Relaxed crystal structures

CaBiS2I (C2/m), relaxed in vdW-DF-cx:
{"group": "C2/m", "cell": {"a": 13.523, "b": 4.098, "c": 10.191, "beta": 93.16}, "sites": [["Ca", "2a", 0, 0, 0], ["Ca", "2c", 0, 0, 0.5], ["Bi", "4i", 0.2859, 0, 0.1827], ["S", "4i", 0.0872, 0, 0.7574], ["S", "4i", 0.3543, 0, 0.9482], ["I", "4i", 0.3551, 0, 0.5951]]}

KCaBi (P4/nmm), relaxed in vdW-DF-cx:
{"group": "P4/nmm", "origin": 2, "cell": {"a": 5.336, "c": 8.396}, "sites": [["Ca", "2a", 0.75, 0.25, 0], ["Bi", "2c", 0.25, 0.25, 0.2098], ["K", "2c", 0.25, 0.25, 0.6361]]}

KCaBiI6 (P312), relaxed in vdW-DF-cx:
{"group": "P312", "cell": {"a": 7.911, "c": 7.492}, "sites": [["K", "1a", 0, 0, 0], ["Ca", "1d", "1/3", "2/3", 0.5], ["Bi", "1f", "2/3", "1/3", 0.5], ["I", "6l", 0.3674, 0.0019, 0.2591]]}

KCaBiI6 (R3), relaxed in vdW-DF-cx:
{"group": "R3", "cell": {"a": 8.056, "c": 20.912}, "sites": [["K", "3a", 0, 0, 0.301], ["Ca", "3a", 0, 0, 0.498], ["Bi", "3a", 0, 0, 0.0032], ["I", "9b", 0.3915, 0.0161, 0.2417], ["I", "9b", 0.6498, -0.0029, 0.7476]]}

KCaBiI6 (R3), relaxed in vdW-DF-cx:
{"group": "R3", "cell": {"a": 7.847, "c": 22.523}, "sites": [["K", "3a", 0, 0, 0.158], ["Ca", "3a", 0, 0, 0.344], ["Bi", "3a", 0, 0, 0.6752], ["I", "9b", 0.3303, -0.0002, 0.935], ["I", "9b", 0.6071, 0.0037, 0.0951]]}

K3Ba2CaBi3 (Imm2), relaxed in vdW-DF-cx:
{"group": "Imm2", "cell": {"a": 17.229, "b": 5.755, "c": 8.127}, "sites": [["Ca", "2a", 0, 0, 0.005], ["Ba", "4c", 0.335, 0, 0.0169], ["Bi", "2b", 0, 0.5, 0.2445], ["Bi", "4c", 0.16, 0, 0.7738], ["K", "2a", 0, 0, 0.4998], ["K", "4c", 0.3317, 0, 0.5193]]}

KBaBi (F-43m), relaxed in vdW-DF-cx:
{"group": "F-43m", "cell": {"a": 8.277}, "sites": [["Bi", "4a", 0, 0, 0], ["Ba", "4c", 0.25, 0.25, 0.25], ["K", "4d", 0.75, 0.75, 0.75]]}

Ba3CaBiI5 (Cmmm), relaxed in vdW-DF-cx:
{"group": "Cmmm", "cell": {"a": 6.879, "b": 20.871, "c": 6.711}, "sites": [["Bi", "2a", 0, 0, 0], ["Ba", "2b", 0.5, 0, 0], ["Ca", "2d", 0, 0, 0.5], ["I", "2c", 0.5, 0, 0.5], ["Ba", "4i", 0, 0.1618, 0], ["I", "4i", 0, 0.3306, 0], ["I", "4j", 0, 0.1511, 0.5]]}

KCaBiI6 (P312), relaxed in vdW-DF-cx:
{"group": "P312", "cell": {"a": 7.971, "c": 6.997}, "sites": [["Ca", "1a", 0, 0, 0], ["K", "1d", "1/3", "2/3", 0.5], ["Bi", "1f", "2/3", "1/3", 0.5], ["I", "6l", 0.3447, 0.0254, 0.2401]]}

NaCaBiI6 (P312), relaxed in vdW-DF-cx:
{"group": "P312", "cell": {"a": 7.722, "c": 6.939}, "sites": [["Ca", "1a", 0, 0, 0], ["Na", "1d", "1/3", "2/3", 0.5], ["Bi", "1f", "2/3", "1/3", 0.5], ["I", "6l", 0.3422, 0.0033, 0.2429]]}

NaCaBiI6 (P312), relaxed in vdW-DF-cx:
{"group": "P312", "cell": {"a": 7.746, "c": 7.087}, "sites": [["Na", "1a", 0, 0, 0], ["Ca", "1d", "1/3", "2/3", 0.5], ["Bi", "1f", "2/3", "1/3", 0.5], ["I", "6l", 0.3495, 0.0011, 0.2478]]}

KCaBiI6 (P312), relaxed in vdW-DF-cx:
{"group": "P312", "cell": {"a": 7.562, "c": 8.41}, "sites": [["K", "1c", "1/3", "2/3", 0], ["Ca", "1d", "1/3", "2/3", 0.5], ["Bi", "1f", "2/3", "1/3", 0.5], ["I", "6l", 0.3303, 0.0032, 0.2877]]}

KCaBiI6 (C2), relaxed in vdW-DF-cx:
{"group": "C2", "cell": {"a": 7.552, "b": 13.621, "c": 8.422, "beta": 108.18}, "sites": [["K", "2b", 0, 0.005, 0.5], ["Ca", "2a", 0, 0.17, 0], ["Bi", "2a", 0, 0.8429, 0], ["I", "4c", 0.2495, 1.0044, 0.2143], ["I", "4c", 0.2474, 0.3301, 0.2258], ["I", "4c", 0.2474, 0.6847, 0.2277]]}

KCaBiI6 (C2), relaxed in r2SCAN:
{"group": "C2", "cell": {"a": 7.805, "b": 13.726, "c": 8.752, "beta": 109.88}, "sites": [["K", "2b", 0, 0.005, 0.5], ["Ca", "2a", 0, 0.1709, 0], ["Bi", "2a", 0, 0.8406, 0], ["I", "4c", 0.2361, 0.0028, 0.2168], ["I", "4c", 0.259, 0.3298, 0.2171], ["I", "4c", 0.2561, 0.6837, 0.2181]]}
